Relaxed structures: Fm-3m NaCl(100) on P63mc BeO(10-10)

3 cells of NaCl(100) on 4 of BeO(10-10), with [001] along [1-210]; the film is strained by +4.9% and −3.1% in the plane and +0.0% along its normal. The learned potential PET-MAD placed the film on the substrate, for up to three pairs of terminations. DFT then relaxed up to 6 Å on each side of the interface, with the rest of the substrate held and the rest of the film rigid, and the same atoms of each slab alone.

The interface (56 Be, 21 Cl, 21 Na and 56 O atoms), relaxed in r2SCAN+rVV10:
154
Lattice="-5.3774 0 0 -2.6887 -8.7324 0 0 0 48" pbc="T T F"
O -5.379 -5.989 6.963
O -2.69 -5.989 6.963
O -5.379 -1.623 6.963
O -2.69 -1.623 6.963
Be -5.379 -4.506 7.185
Be -2.69 -4.506 7.185
Be -5.379 -0.14 7.185
Be -2.69 -0.14 7.185
Be -6.723 -6.535 7.597
Be -4.034 -6.535 7.597
Be -4.034 -2.169 7.597
Be -1.345 -2.169 7.597
O -6.724 -8.194 7.662
O -4.035 -8.194 7.662
O -4.035 -3.828 7.662
O -1.346 -3.828 7.662
O -6.723 -6.01 9.255
O -4.034 -6.01 9.255
Be -6.722 -4.381 9.286
Be -4.033 -4.381 9.286
O -4.034 -1.644 9.255
O -1.345 -1.644 9.255
Be -4.033 -0.015 9.286
Be -1.344 -0.015 9.286
O -5.377 -8.195 10.013
O -2.689 -8.195 10.013
Be -5.378 -6.539 10.007
Be -2.689 -6.539 10.007
O -5.377 -3.829 10.013
O -2.689 -3.829 10.013
Be -5.378 -2.173 10.007
Be -2.689 -2.173 10.007
O -5.377 -6.017 11.568
O -2.689 -6.017 11.568
Be -5.377 -4.366 11.568
Be -2.689 -4.366 11.568
O -5.377 -1.65 11.568
O -2.689 -1.65 11.568
Be -2.689 0 11.568
Be 0 0 11.568
O -6.722 -8.2 12.344
O -4.033 -8.2 12.344
Be -6.722 -6.55 12.344
Be -4.033 -6.55 12.344
O -4.033 -3.833 12.344
O -1.344 -3.833 12.344
Be -4.033 -2.183 12.344
Be -1.344 -2.183 12.344
O -6.722 -6.017 13.896
O -4.033 -6.017 13.896
Be -4.033 -4.366 13.896
Be -1.344 -4.366 13.896
O -4.033 -1.65 13.896
O -1.344 -1.65 13.896
Be -4.033 0 13.896
Be -1.344 0 13.896
O -5.377 -8.2 14.672
O -2.689 -8.2 14.672
Be -5.377 -6.55 14.672
Be -2.689 -6.55 14.672
O -5.377 -3.833 14.672
O -2.689 -3.833 14.672
Be -5.377 -2.183 14.672
Be -2.689 -2.183 14.672
O -5.377 -6.017 16.225
O -2.689 -6.017 16.225
Be -5.377 -4.366 16.225
Be -2.689 -4.366 16.225
O -5.377 -1.65 16.225
O -2.689 -1.65 16.225
Be -2.689 0 16.225
Be 0 0 16.225
O -6.722 -8.2 17.001
O -4.033 -8.2 17.001
Be -6.722 -6.55 17.001
Be -4.033 -6.55 17.001
O -4.033 -3.833 17.001
O -1.344 -3.833 17.001
Be -4.033 -2.183 17.001
Be -1.344 -2.183 17.001
Be -6.722 -8.716 18.568
Be -4.033 -8.723 18.562
O -6.722 -6.019 18.571
O -4.033 -6.012 18.551
Be -4.033 -4.358 18.559
Be -1.345 -4.363 18.571
O -1.345 -1.651 18.555
O -4.033 -1.645 18.558
O -5.369 -8.196 19.314
O -2.698 -8.196 19.314
Be -5.356 -6.562 19.307
Be -2.71 -6.562 19.307
O -5.368 -3.829 19.312
O -2.698 -3.829 19.313
Be -5.378 -2.199 19.285
Be -2.688 -2.199 19.285
O -5.356 -6.017 20.919
O -2.711 -6.017 20.922
O -5.384 -1.647 20.908
O -2.683 -1.647 20.908
Be -5.369 -8.712 20.962
Be -2.698 -8.712 20.963
Be -5.367 -4.363 20.969
Be -2.7 -4.363 20.971
Be -6.722 -6.678 21.317
Be -4.033 -2.292 21.382
Be -1.345 -2.344 21.397
O -6.722 -8.147 21.555
Be -4.035 -6.666 21.626
O -4.034 -3.773 21.65
O -1.344 -3.832 21.551
O -4.034 -8.213 21.655
Cl -4.054 -6.147 23.889
Na -1.369 -0.264 24.115
Na -4.058 -3.329 24.241
Na -6.744 -6.082 24.439
Cl -4.058 -0.499 24.414
Cl -1.37 -3.147 24.482
Cl -6.749 -6.183 27.089
Cl -4.061 -3.366 27.125
Na -1.373 -3.165 27.148
Na -4.061 -0.44 27.1
Cl -1.372 -0.268 27.109
Na -4.06 -6.193 27.18
Na -6.75 -6.181 29.906
Cl -4.062 -6.181 29.906
Na -4.062 -3.27 29.906
Cl -1.373 -3.27 29.906
Cl -4.062 -0.359 29.906
Na -1.373 -0.359 29.906
Cl -6.75 -6.181 32.682
Na -4.062 -6.181 32.682
Cl -4.062 -3.27 32.682
Na -1.373 -3.27 32.682
Na -4.062 -0.359 32.682
Cl -1.373 -0.359 32.682
Na -6.75 -6.181 35.459
Cl -4.062 -6.181 35.459
Na -4.062 -3.27 35.459
Cl -1.373 -3.27 35.459
Cl -4.062 -0.359 35.459
Na -1.373 -0.359 35.459
Cl -6.745 -6.183 38.222
Cl -4.056 -3.272 38.222
Cl -1.367 -0.361 38.222
Na -4.051 -6.173 38.254
Na -1.362 -3.262 38.254
Na -4.051 -0.351 38.254
Na -6.746 -6.178 40.956
Na -4.058 -3.268 40.956
Na -1.369 -0.357 40.956
Cl -4.058 -6.182 41.063
Cl -1.369 -3.271 41.063
Cl -4.058 -0.36 41.063

The strained slab of Fm-3m NaCl(100) alone (21 Cl and 21 Na atoms), relaxed in r2SCAN+rVV10:
42
Lattice="-5.3774 0 0 -2.6887 -8.7324 0 0 0 30.24" pbc="T T F"
Cl -4.063 -6.174 6.747
Cl -1.375 -3.264 6.748
Cl -4.062 -0.354 6.741
Na -6.751 -6.176 6.851
Na -4.066 -3.236 6.856
Na -1.371 -0.341 6.852
Na -4.064 -6.178 9.537
Na -1.374 -3.273 9.539
Na -4.064 -0.356 9.545
Cl -6.754 -6.177 9.579
Cl -4.066 -3.261 9.581
Cl -1.374 -0.353 9.58
Na -6.754 -6.173 12.343
Cl -4.066 -6.173 12.343
Na -4.066 -3.262 12.343
Cl -1.377 -3.262 12.343
Cl -4.066 -0.351 12.343
Na -1.377 -0.351 12.343
Cl -6.754 -6.173 15.119
Na -4.066 -6.173 15.119
Cl -4.066 -3.262 15.119
Na -1.377 -3.262 15.119
Na -4.066 -0.351 15.119
Cl -1.377 -0.351 15.119
Na -6.754 -6.173 17.895
Cl -4.066 -6.173 17.895
Na -4.066 -3.262 17.895
Cl -1.377 -3.262 17.895
Cl -4.066 -0.351 17.895
Na -1.377 -0.351 17.895
Cl -6.749 -6.175 20.658
Na -4.055 -6.165 20.691
Cl -4.06 -3.264 20.658
Na -1.366 -3.254 20.691
Cl -1.371 -0.353 20.658
Na -4.055 -0.343 20.691
Na -6.75 -6.17 23.393
Na -4.062 -3.259 23.393
Na -1.373 -0.348 23.393
Cl -4.062 -6.173 23.499
Cl -1.373 -3.262 23.499
Cl -4.062 -0.352 23.499
